Relaxed structures from a DFT study of interstitial H near the interface of nitrided SiO2 on the polar faces of 4H-SiC

They can include metastable forms and reference structures, such as a clean host or a free molecule. Learned potentials proposed many of the starting structures, and made any amorphous part.

A periodic cell (C83H4N13O62Si122, charge -1), relaxed in r2SCAN:
284
Lattice="11.0972 0 0 -0.4268 11.089 0 -0.4669 -0.38 26.8402" pbc="T T T"
C 7.988 0.723 0.56
C 2.031 2.089 0.748
C 3.288 7.3 0.696
C 0.209 7.964 0.684
C 10.136 2.958 0.812
C 6.343 6.528 0.755
N 5.005 1.394 0.934
C 1.218 5.075 0.875
N 8.375 8.802 0.889
N 5.407 9.582 0.871
N 10.545 10.989 0.905
N 7.096 3.622 0.978
N 4.195 4.3 0.982
N 9.251 5.838 1.01
N 2.451 10.266 0.957
Si 9.731 1.153 1.316
Si 5.029 7.867 1.278
Si 1.995 8.566 1.331
Si 10.048 9.305 1.294
Si 7.105 10.025 1.256
Si 1.579 0.343 1.366
Si 6.682 1.917 1.357
Si 3.76 2.606 1.377
Si 0.767 3.352 1.443
Si 8.779 4.15 1.434
Si 5.843 4.792 1.439
Si 2.946 5.53 1.433
Si 8.049 7.091 1.402
Si 4.139 10.773 1.365
Si -0.158 6.266 1.465
C 9.683 1.147 3.219
C 6.708 1.87 3.248
C 4.993 7.785 3.197
C 1.991 8.508 3.229
C 10.125 9.251 3.209
C 7.128 10.041 3.187
C 1.576 0.391 3.255
C 3.714 2.605 3.27
C 0.744 3.349 3.305
C 8.829 4.101 3.301
C 5.855 4.841 3.305
C 2.881 5.576 3.3
C -0.121 6.3 3.317
C 7.978 7.07 3.278
C 4.142 10.746 3.252
Si 8.836 10.499 3.845
Si 6.275 0.153 3.879
Si 3.286 0.881 3.895
Si 0.298 1.617 3.889
Si 8.405 2.366 3.891
Si 5.426 3.102 3.905
Si 2.453 3.842 3.92
Si 10.544 4.575 3.926
Si 7.555 5.341 3.922
Si 4.582 6.075 3.906
Si 1.589 6.798 3.909
Si 9.688 7.551 3.904
Si 6.697 8.31 3.858
Si 3.709 9.017 3.862
Si 0.72 9.75 3.873
C 6.272 0.148 5.779
C 3.286 0.883 5.787
C 0.296 1.617 5.778
C 8.407 2.361 5.782
C 5.428 3.103 5.79
C 2.444 3.844 5.8
C 10.543 4.579 5.802
C 7.552 5.334 5.801
C 4.576 6.072 5.792
C 1.583 6.8 5.797
C 9.683 7.546 5.79
C 6.69 8.291 5.767
C 3.707 9.013 5.77
C 0.723 9.745 5.77
C 8.831 10.489 5.751
Si 1.577 0.379 6.396
Si 9.684 1.119 6.391
Si 6.702 1.869 6.415
Si 3.723 2.609 6.412
Si 0.731 3.345 6.407
Si 8.827 4.094 6.406
Si 5.847 4.833 6.421
Si 2.871 5.573 6.415
Si -0.133 6.313 6.409
Si 7.973 7.058 6.415
Si 4.989 7.793 6.414
Si 2.003 8.522 6.419
Si 10.112 9.267 6.407
Si 7.123 10.007 6.402
Si 4.136 10.738 6.409
C 1.577 0.373 8.273
C 9.681 1.112 8.267
C 6.698 1.87 8.302
C 3.726 2.611 8.287
C 0.729 3.345 8.284
C 8.819 4.096 8.275
C 5.839 4.828 8.307
C 2.871 5.57 8.292
C -0.14 6.316 8.283
C 7.972 7.051 8.306
C 4.984 7.784 8.303
C 1.999 8.518 8.314
C 10.111 9.267 8.297
C 7.118 10.001 8.293
C 4.132 10.734 8.303
Si -0.125 -0.098 8.928
Si 7.977 0.636 8.929
Si 4.989 1.373 8.937
Si 2.026 2.087 8.884
Si 10.086 2.846 8.862
Si 7.122 3.6 8.935
Si 4.135 4.334 8.949
Si 1.157 5.103 8.89
Si 9.261 5.812 8.931
Si 6.262 6.553 8.943
Si 0.284 8.029 8.947
Si 8.403 8.778 8.932
Si 5.41 9.5 8.941
Si 2.422 10.243 8.949
Si 3.28 7.286 8.956
C 2.034 2.075 10.741
C 10.077 2.842 10.706
C 1.157 5.113 10.748
C -0.121 -0.092 10.826
C 7.976 0.638 10.821
C 4.981 1.371 10.828
C 7.127 3.603 10.827
C 9.263 5.806 10.829
C 6.259 6.548 10.836
C 0.269 8.023 10.85
C 8.4 8.781 10.819
C 5.398 9.486 10.837
C 4.134 4.334 10.856
C 3.268 7.275 10.86
C 2.412 10.236 10.854
Si 0.722 3.341 11.15
Si 9.698 1.151 11.428
Si 6.688 1.877 11.441
Si 8.857 4.068 11.437
Si 7.975 7.05 11.431
Si 7.104 10 11.444
Si 1.577 0.4 11.495
Si 3.692 2.605 11.464
Si 5.852 4.825 11.485
Si 2.833 5.547 11.499
Si -0.127 6.282 11.491
Si 4.971 7.755 11.502
Si 1.973 8.502 11.486
Si 10.103 9.284 11.465
Si 4.127 10.73 11.459
C 0.723 3.334 12.872
C 9.713 1.178 13.317
C 6.672 1.884 13.305
C 8.892 4.05 13.348
C 7.978 7.054 13.287
C 7.089 10.005 13.318
C 4.123 10.715 13.341
C 3.674 2.613 13.368
C 5.888 4.828 13.399
C 2.809 5.51 13.439
C -0.132 6.259 13.44
C 4.949 7.723 13.429
C 1.954 8.496 13.36
C 10.089 9.314 13.36
C 1.575 0.421 13.469
Si 6.242 0.158 13.942
Si 0.345 1.84 13.891
Si 8.394 2.358 13.927
Si 2.198 3.738 13.894
Si -0.383 4.388 13.903
Si 7.65 5.327 13.918
Si 9.658 7.582 13.942
Si 3.662 8.993 13.94
Si 8.781 10.559 13.916
Si 3.315 0.886 13.997
Si 5.409 3.121 14.001
Si 6.688 8.265 13.97
Si 4.536 5.956 14.079
Si 1.561 6.758 14.103
Si 0.69 9.751 14.054
C 0.721 3.292 15.192
H 6.709 8.267 15.45
O 7.953 5.428 15.526
O 8.505 10.758 15.523
O 3.612 0.956 15.618
O 8.367 2.196 15.562
N 9.471 7.758 15.634
O 3.447 8.989 15.559
N 6.283 0.398 15.679
O 4.528 5.643 15.715
N 5.354 3.078 15.758
N 0.678 9.455 15.776
N 1.648 6.859 15.878
Si 7.907 0.752 16.2
Si 5.033 1.433 16.295
H 0.705 3.266 16.28
Si 2.076 8.532 16.317
Si 9.008 6.297 16.403
O 10.404 5.456 16.648
Si 10.376 8.841 16.67
Si 4.971 4.449 16.762
Si 0.604 6.325 17.172
O 9.545 9.774 17.627
O 6.087 5.124 17.74
O -0.011 7.748 17.684
O 7.873 0.879 17.77
O 3.855 3.853 17.827
O 8.279 6.635 17.765
O 2.496 8.657 17.848
O 4.86 1.458 17.902
Si 6.917 6.271 18.529
O 1.165 5.712 18.586
Si 3.885 2.483 18.735
O 6.084 7.642 18.675
O 0.485 -0.038 18.831
O 2.423 1.818 18.895
Si 7.716 0.345 19.285
Si 9.93 9.95 19.345
O 6.115 10.282 19.334
Si 2.544 8.853 19.445
H 9.476 8.55 19.53
Si 1.734 0.539 19.636
Si 5.632 8.777 19.737
O 9.129 -0.144 19.794
O 2.381 10.413 19.8
O 7.449 5.729 19.947
O 4.049 8.548 19.936
Si 0.695 6.382 20.03
O 7.386 1.683 20.148
O 10.172 6.117 20.135
O 1.445 7.836 20.095
O 4.495 2.723 20.209
Si 8.819 5.461 20.767
O 8.917 3.835 20.91
O -0.412 9.774 20.92
O 1.339 0.944 21.176
O 6.29 8.429 21.17
Si 7.866 2.668 21.341
O 1.237 5.66 21.392
Si 5.065 2.59 21.709
O 6.477 3.378 21.832
Si 0.627 -0.305 21.966
O 5.399 1.067 22.167
O 8.581 6.108 22.225
O 7.75 10.361 22.192
Si 6.685 9.203 22.514
O 8.526 1.821 22.56
O 3.952 3.121 22.747
O 1.306 10.038 22.91
O 10.591 0.267 22.969
Si 1.308 5.805 22.991
Si 9.004 0.352 23.054
O 5.405 9.85 23.265
Si 7.74 6.586 23.492
O 2.356 6.948 23.451
O 7.338 8.133 23.494
Si 5.321 0.256 23.56
O 1.83 4.404 23.581
O 6.407 5.678 23.672
O -0.088 6.152 23.724
O 3.793 0.231 24.012
Si 3.183 3.672 24.039
Si 2.086 10.391 24.258
O 8.611 0.003 24.615
O 4.602 7.315 24.703
O 6.163 0.931 24.791
O 4.21 4.678 24.784
Si 5.307 5.857 24.826
O 8.64 6.502 24.818
Si 3.005 7.528 24.801
O 2.597 9.056 24.998
O 2.655 2.558 25.09
Si 10.143 6.061 25.085
O -0.032 2.169 25.24
O 1.563 0.14 25.257
O 8.293 2.391 25.367
Si 7.613 0.893 25.527
O 10.026 4.481 25.475
Si 1.443 1.68 25.719
Si 9.757 2.928 25.832
O 2.538 6.686 26.124
O -0.282 7.162 26.115
O 6.137 5.86 26.212
H 0.798 4.694 26.625

A periodic cell (C83H4N13O62Si122, charge +1), relaxed in r2SCAN:
284
Lattice="11.0972 0 0 -0.4268 11.089 0 -0.4669 -0.38 26.8402" pbc="T T T"
C 7.986 0.699 0.545
C 2.028 2.055 0.715
C 3.29 7.289 0.695
C 0.212 7.947 0.693
C 10.13 2.936 0.796
C 6.344 6.517 0.756
N 5.005 1.375 0.924
C 1.215 5.056 0.864
N 8.376 8.784 0.889
N 5.406 9.564 0.866
N 2.45 10.247 0.939
N 10.544 10.969 0.897
N 7.095 3.606 0.968
N 4.193 4.282 0.972
N 9.252 5.824 1.007
Si 9.73 1.133 1.309
Si 5.029 7.852 1.284
Si 1.995 8.55 1.335
Si 10.046 9.287 1.297
Si 7.104 10.005 1.255
Si 1.577 0.321 1.362
Si 6.68 1.901 1.351
Si 3.758 2.586 1.363
Si 0.764 3.329 1.426
Si 8.777 4.135 1.43
Si 5.842 4.775 1.433
Si 2.945 5.513 1.425
Si 8.05 7.075 1.408
Si 4.139 10.756 1.362
Si -0.157 6.248 1.47
C 9.682 1.132 3.214
C 6.709 1.855 3.243
C 4.993 7.772 3.2
C 1.992 8.496 3.232
C 10.125 9.237 3.212
C 7.128 10.027 3.186
C 1.577 0.376 3.252
C 3.712 2.59 3.26
C 0.745 3.332 3.293
C 8.83 4.086 3.299
C 5.855 4.827 3.301
C 2.881 5.563 3.294
C -0.12 6.285 3.321
C 7.98 7.056 3.282
C 4.141 10.732 3.25
Si 8.836 10.485 3.845
Si 6.275 0.139 3.877
Si 3.286 0.868 3.891
Si 0.299 1.603 3.884
Si 8.405 2.351 3.888
Si 5.425 3.088 3.897
Si 2.452 3.827 3.912
Si 10.546 4.559 3.922
Si 7.555 5.327 3.92
Si 4.582 6.061 3.904
Si 1.59 6.785 3.908
Si 9.689 7.537 3.906
Si 6.698 8.296 3.86
Si 3.709 9.005 3.864
Si 0.721 9.737 3.873
C 6.273 0.136 5.782
C 3.287 0.872 5.788
C 0.297 1.605 5.779
C 8.409 2.349 5.784
C 5.429 3.092 5.789
C 2.445 3.833 5.798
C 10.546 4.567 5.803
C 7.554 5.322 5.803
C 4.577 6.062 5.794
C 1.585 6.789 5.8
C 9.685 7.535 5.795
C 6.691 8.281 5.771
C 3.708 9.003 5.774
C 0.724 9.734 5.774
C 8.833 10.478 5.755
Si 1.579 0.369 6.395
Si 9.686 1.108 6.39
Si 6.703 1.858 6.412
Si 3.724 2.599 6.409
Si 0.733 3.333 6.406
Si 8.829 4.082 6.403
Si 5.848 4.822 6.418
Si 2.873 5.562 6.413
Si -0.131 6.302 6.407
Si 7.975 7.048 6.414
Si 4.991 7.783 6.414
Si 2.005 8.512 6.418
Si 10.114 9.257 6.407
Si 7.125 9.997 6.402
Si 4.138 10.728 6.409
C 1.58 0.365 8.281
C 9.685 1.104 8.274
C 6.701 1.861 8.307
C 3.728 2.603 8.293
C 0.732 3.336 8.292
C 8.822 4.087 8.28
C 5.842 4.821 8.312
C 2.873 5.562 8.298
C -0.138 6.308 8.289
C 7.975 7.044 8.312
C 4.987 7.778 8.312
C 2.001 8.511 8.323
C 10.114 9.259 8.306
C 7.121 9.994 8.302
C 4.135 10.727 8.313
Si -0.121 -0.105 8.929
Si 7.981 0.629 8.93
Si 4.992 1.366 8.938
Si 2.03 2.079 8.886
Si 10.089 2.837 8.864
Si 7.125 3.592 8.932
Si 4.138 4.327 8.947
Si 1.159 5.094 8.889
Si 9.261 5.804 8.927
Si 6.265 6.547 8.941
Si 0.287 8.022 8.946
Si 8.406 8.772 8.934
Si 5.415 9.495 8.944
Si 3.282 7.279 8.955
Si 2.425 10.235 8.952
C 10.081 2.836 10.719
C -0.115 -0.096 10.841
C 7.981 0.634 10.834
C 4.985 1.367 10.84
C 2.038 2.069 10.754
C 7.129 3.598 10.833
C 1.158 5.106 10.757
C 9.263 5.801 10.835
C 6.264 6.546 10.843
C 8.406 8.779 10.834
C 4.136 4.33 10.864
C 3.271 7.273 10.873
C 0.274 8.018 10.864
C 5.407 9.486 10.853
C 2.417 10.229 10.873
Si 0.726 3.334 11.154
Si 9.703 1.144 11.432
Si 6.693 1.873 11.442
Si 8.857 4.062 11.432
Si 7.979 7.047 11.43
Si 1.584 0.396 11.499
Si 3.698 2.6 11.466
Si 5.855 4.822 11.476
Si 2.836 5.543 11.495
Si -0.129 6.275 11.479
Si 4.978 7.755 11.497
Si 1.977 8.498 11.49
Si 10.11 9.281 11.465
Si 7.113 10.001 11.454
Si 4.134 10.728 11.467
C 0.73 3.328 12.882
C 9.72 1.17 13.338
C 6.677 1.884 13.318
C 7.984 7.055 13.302
C 7.105 10.01 13.35
C 3.681 2.614 13.385
C 8.892 4.048 13.359
C 5.891 4.833 13.398
C -0.141 6.252 13.448
C 4.957 7.727 13.432
C 1.956 8.491 13.394
C 10.101 9.31 13.384
C 4.13 10.714 13.367
C 1.586 0.42 13.508
C 2.812 5.51 13.453
Si 0.349 1.839 13.905
Si 8.4 2.355 13.927
Si 2.205 3.736 13.902
Si -0.386 4.377 13.897
Si 7.646 5.324 13.912
Si 9.663 7.578 13.93
Si 3.678 8.99 13.945
Si 8.798 10.556 13.939
Si 6.251 0.162 13.954
Si 3.332 0.892 14.023
Si 5.417 3.128 13.996
Si 6.69 8.266 13.977
Si 4.545 5.967 14.067
Si 1.547 6.74 14.079
Si 0.7 9.754 14.056
C 0.723 3.303 15.205
O 7.934 5.438 15.539
H 6.716 8.254 15.46
O 8.402 2.177 15.569
O 3.467 8.958 15.582
O 8.583 10.715 15.597
N 6.311 0.404 15.704
O 3.648 0.971 15.651
O 4.545 5.687 15.715
N 9.495 7.76 15.66
N 5.386 3.109 15.763
N 0.69 9.445 15.837
N 1.574 6.837 15.899
Si 7.935 0.743 16.2
Si 5.071 1.469 16.307
H 0.702 3.265 16.295
Si 2.106 8.479 16.298
Si 8.976 6.295 16.405
Si 10.379 8.858 16.628
Si 5.028 4.502 16.741
O 10.355 5.427 16.715
Si 0.627 6.185 17.171
O 6.152 5.194 17.71
O 7.943 0.861 17.778
O 8.292 6.755 17.771
O -0.111 7.654 17.773
O 4.929 1.526 17.927
O 3.942 3.946 17.855
O 2.435 8.466 17.851
O 9.717 9.65 17.873
Si 6.91 6.358 18.525
H 10.323 7.498 18.483
O 1.169 5.677 18.621
O 6.038 7.713 18.666
O 0.356 0.604 18.76
Si 4.028 2.602 18.776
O 2.544 1.999 18.993
Si 10.027 10.503 19.226
Si 7.642 0.425 19.295
Si 2.483 8.867 19.402
O 6.068 10.36 19.352
O 2.14 10.439 19.491
Si 1.75 0.75 19.591
Si 5.584 8.846 19.736
O 9.048 -0.155 19.814
O 7.472 5.833 19.937
O 3.988 8.728 19.932
O 7.429 1.79 20.127
Si 0.745 6.345 20.093
O 10.178 6.273 20.093
O 1.458 7.817 20.129
O 4.658 2.832 20.233
O -0.364 9.8 20.539
Si 8.829 5.55 20.77
O 8.965 3.928 20.884
O 6.239 8.438 21.145
O 1.347 0.897 21.164
Si 7.946 2.737 21.352
O 1.206 5.592 21.428
Si 5.157 2.638 21.759
Si 0.198 10.673 21.829
O 6.577 3.413 21.917
O 7.572 10.446 22.134
O 5.472 1.094 22.156
O 8.607 6.199 22.215
O 8.682 1.843 22.485
Si 6.601 9.217 22.504
O 10.505 -0.002 22.773
O 4.004 3.132 22.761
O 1.277 9.917 22.768
Si 8.957 0.326 22.997
Si 1.31 5.759 23.045
O 5.296 9.815 23.233
O 2.354 6.92 23.44
Si 5.282 0.249 23.528
Si 7.746 6.64 23.499
O 7.349 8.192 23.458
O 1.853 4.36 23.596
O 6.421 5.724 23.657
O -0.093 6.112 23.741
O 3.715 0.246 23.83
Si 3.217 3.652 24.067
Si 2.044 10.368 24.138
O 8.6 0 24.555
O 4.603 7.319 24.672
O 6.132 0.867 24.78
O 4.236 4.676 24.791
Si 5.321 5.87 24.827
O 8.651 6.556 24.811
Si 3.008 7.532 24.785
O 2.593 9.07 24.902
O 1.507 0.133 25.104
O 2.679 2.516 25.084
Si 10.13 6.047 25.109
O -0.04 2.168 25.203
O 8.277 2.354 25.338
Si 7.596 0.86 25.515
O 9.968 4.465 25.457
Si 1.433 1.65 25.682
Si 9.738 2.904 25.82
O 2.54 6.714 26.112
O -0.275 7.139 26.123
O 6.152 5.886 26.204
H 0.792 4.681 26.614

A periodic cell (C83H4N13O62Si122, net moment 1 μB), relaxed in r2SCAN:
284
Lattice="11.0972 0 0 -0.4268 11.089 0 -0.4669 -0.38 26.8402" pbc="T T T"
C 7.992 0.677 0.562
C 2.029 2.054 0.702
C 3.284 7.294 0.722
C 0.198 7.937 0.685
C 10.122 2.932 0.795
C 6.328 6.52 0.803
N 5.005 1.376 0.916
C 1.212 5.052 0.857
N 8.369 8.78 0.894
N 5.402 9.556 0.87
N 2.447 10.241 0.938
N 10.543 10.963 0.898
N 7.088 3.603 0.965
N 4.191 4.282 0.98
N 9.245 5.818 0.999
Si 9.728 1.131 1.324
Si 5.02 7.857 1.316
Si 1.988 8.546 1.348
Si 10.042 9.28 1.304
Si 7.095 9.999 1.276
Si 1.576 0.316 1.367
Si 6.684 1.89 1.361
Si 3.759 2.582 1.368
Si 0.759 3.328 1.421
Si 8.772 4.124 1.44
Si 2.938 5.514 1.434
Si 8.049 7.073 1.423
Si 4.142 10.754 1.373
Si 5.84 4.771 1.456
Si -0.162 6.241 1.472
C 9.682 1.128 3.222
C 6.708 1.854 3.248
C 4.988 7.774 3.22
C 1.985 8.498 3.24
C 10.124 9.233 3.213
C 7.128 10.024 3.197
C 1.578 0.378 3.251
C 3.71 2.587 3.26
C 0.744 3.33 3.289
C 8.83 4.083 3.303
C 5.854 4.823 3.314
C 2.878 5.563 3.298
C -0.123 6.285 3.321
C 7.977 7.052 3.289
C 4.141 10.731 3.256
Si 6.275 0.138 3.875
Si 3.287 0.866 3.891
Si 0.301 1.598 3.886
Si 8.406 2.35 3.885
Si 5.426 3.085 3.904
Si 2.454 3.826 3.913
Si 10.544 4.56 3.919
Si 7.558 5.324 3.926
Si 4.581 6.058 3.912
Si 1.587 6.785 3.906
Si 9.687 7.535 3.909
Si 6.703 8.294 3.872
Si 3.704 9.008 3.871
Si 0.718 9.74 3.877
Si 8.84 10.48 3.853
C 6.281 0.135 5.783
C 3.294 0.872 5.789
C 0.306 1.607 5.78
C 8.418 2.349 5.785
C 5.436 3.09 5.793
C 2.451 3.833 5.798
C 10.554 4.567 5.802
C 7.562 5.322 5.809
C 4.583 6.061 5.8
C 1.591 6.789 5.801
C 9.693 7.535 5.798
C 6.7 8.28 5.779
C 3.714 9.003 5.78
C 0.73 9.736 5.777
C 8.842 10.478 5.76
Si 1.585 0.37 6.397
Si 9.696 1.109 6.392
Si 6.713 1.857 6.412
Si 3.73 2.599 6.409
Si 0.74 3.335 6.406
Si 8.838 4.082 6.405
Si 5.855 4.822 6.421
Si 2.878 5.562 6.415
Si -0.124 6.302 6.41
Si 7.983 7.048 6.42
Si 4.998 7.783 6.418
Si 2.01 8.513 6.42
Si 10.121 9.257 6.412
Si 7.134 9.997 6.405
Si 4.145 10.729 6.41
C 1.586 0.368 8.282
C 9.694 1.107 8.278
C 6.71 1.865 8.306
C 3.734 2.607 8.292
C 0.739 3.341 8.293
C 8.832 4.092 8.283
C 5.851 4.824 8.315
C 2.879 5.565 8.3
C -0.13 6.311 8.292
C 7.984 7.047 8.318
C 4.995 7.78 8.316
C 2.007 8.514 8.324
C 10.121 9.261 8.312
C 7.131 9.996 8.305
C 4.143 10.729 8.311
Si -0.114 -0.105 8.934
Si 7.989 0.63 8.931
Si 5 1.37 8.932
Si 2.035 2.083 8.885
Si 10.098 2.841 8.867
Si 7.135 3.596 8.932
Si 4.147 4.331 8.948
Si 1.165 5.099 8.894
Si 9.271 5.809 8.935
Si 6.276 6.55 8.946
Si 8.414 8.774 8.942
Si 5.423 9.499 8.944
Si 2.432 10.239 8.95
Si 3.29 7.284 8.956
Si 0.294 8.024 8.953
C 2.042 2.076 10.749
C 10.09 2.842 10.72
C -0.108 -0.096 10.848
C 7.991 0.637 10.831
C 4.995 1.375 10.829
C 7.142 3.604 10.831
C 1.164 5.115 10.762
C 9.276 5.811 10.845
C 6.279 6.552 10.849
C 8.414 8.783 10.845
C 5.416 9.493 10.85
C 4.149 4.336 10.864
C 3.282 7.279 10.868
C 0.281 8.025 10.87
C 2.426 10.236 10.866
Si 0.733 3.342 11.156
Si 9.711 1.15 11.433
Si 6.703 1.877 11.431
Si 8.87 4.072 11.435
Si 1.593 0.402 11.497
Si 3.702 2.603 11.455
Si 5.873 4.829 11.479
Si 2.844 5.55 11.49
Si -0.117 6.287 11.502
Si 7.994 7.053 11.452
Si 4.988 7.762 11.489
Si 1.987 8.505 11.488
Si 10.116 9.281 11.484
Si 7.121 10.006 11.456
Si 4.143 10.738 11.455
C 0.739 3.337 12.884
C 9.729 1.178 13.335
C 6.688 1.889 13.304
C 8 7.065 13.331
C 4.143 10.728 13.349
C 3.685 2.613 13.366
C 8.911 4.063 13.355
C 5.915 4.839 13.407
C 2.826 5.516 13.434
C 4.97 7.736 13.418
C 1.97 8.506 13.382
C 10.105 9.311 13.411
C 7.113 10.017 13.353
C 1.593 0.426 13.491
C -0.121 6.267 13.482
Si 6.258 0.168 13.943
Si 0.361 1.844 13.905
Si 8.412 2.374 13.9
Si 2.219 3.744 13.896
Si -0.366 4.389 13.91
Si 7.682 5.335 13.947
Si 3.692 9.006 13.919
Si 8.808 10.565 13.947
Si 3.332 0.893 14.003
Si 5.418 3.125 13.959
Si 4.554 5.978 14.038
Si 9.67 7.584 14
Si 6.697 8.273 13.982
Si 1.585 6.76 14.094
Si 0.71 9.765 14.063
C 0.741 3.298 15.206
O 8.389 2.229 15.545
H 6.703 8.268 15.466
O 3.509 9.012 15.548
O 3.631 0.957 15.643
O 8.042 5.44 15.568
O 8.564 10.76 15.593
N 6.31 0.422 15.704
N 5.344 3.086 15.719
O 4.544 5.706 15.687
N 9.496 7.76 15.746
N 0.718 9.475 15.822
N 1.694 6.874 15.887
Si 7.936 0.795 16.163
Si 5.048 1.464 16.287
H 0.724 3.273 16.295
Si 2.149 8.536 16.284
Si 9.079 6.259 16.495
Si 4.992 4.478 16.653
Si -0.615 8.802 16.712
O 10.493 5.457 16.755
Si 0.718 6.323 17.209
O 6.206 5.048 17.565
O 7.984 0.974 17.746
O 3.92 3.995 17.813
O 0.074 7.74 17.752
O 2.582 8.651 17.816
O 4.91 1.566 17.92
O 8.377 6.485 17.946
O 9.736 9.687 17.874
Si 6.883 6.164 18.469
O 1.323 5.801 18.643
O 6.058 7.546 18.553
O 0.499 0.581 18.727
Si 4.036 2.675 18.744
O 2.568 2.112 19.07
O 6.325 10.159 19.115
Si 7.74 0.33 19.177
Si 10.131 10.517 19.199
H 9.914 7.107 19.395
Si 2.662 9.001 19.366
Si 1.836 0.803 19.616
Si 5.734 8.73 19.601
O 2.341 10.573 19.56
O 9.189 0.016 19.791
O 4.171 8.823 19.874
O 6.998 5.524 19.963
Si 0.877 6.581 20.044
O 7.225 1.513 20.165
O 4.715 2.964 20.201
O 10.358 6.729 20.16
O 1.722 7.97 20.168
O -0.298 9.841 20.546
O 8.818 3.627 20.796
O 6.408 8.333 21.009
Si 7.758 4.815 21.142
O 1.383 0.947 21.179
Si 7.932 2.356 21.316
O 1.22 5.744 21.388
Si 5.109 2.791 21.739
O 6.687 3.518 21.776
Si 0.274 10.695 21.828
O 5.569 1.335 22.241
O 7.877 10.128 22.151
O 8.253 5.814 22.259
Si 6.672 9.093 22.399
O 8.555 1.589 22.548
O 4.018 3.359 22.736
O 1.362 9.928 22.741
O 10.622 0.034 22.834
O 5.396 9.916 22.941
Si 1.215 5.833 22.997
Si 9.055 0.114 23.08
O 7.124 7.989 23.446
Si 5.36 0.277 23.475
O 1.756 4.408 23.526
O 2.232 6.981 23.494
Si 7.571 6.464 23.587
O 3.788 0.263 23.733
O -0.21 6.123 23.691
O 6.262 5.527 23.759
Si 3.102 3.72 24.048
Si 2.115 10.399 24.108
O 8.636 -0.157 24.617
O 4.543 7.3 24.632
O 6.195 0.749 24.776
O 8.57 6.483 24.813
Si 2.959 7.565 24.803
O 4.044 4.701 24.902
Si 5.176 5.838 24.915
O 2.685 9.133 24.894
O 2.62 2.507 24.978
O 1.566 0.138 25.072
Si 10.079 6.019 25.102
O -0.058 2.12 25.191
O 8.308 2.258 25.301
O 9.948 4.426 25.42
Si 7.643 0.767 25.555
Si 1.423 1.638 25.676
Si 9.735 2.868 25.826
O 2.496 6.775 26.136
O -0.332 7.125 26.101
O 6.068 5.896 26.235
H 0.79 4.686 26.606
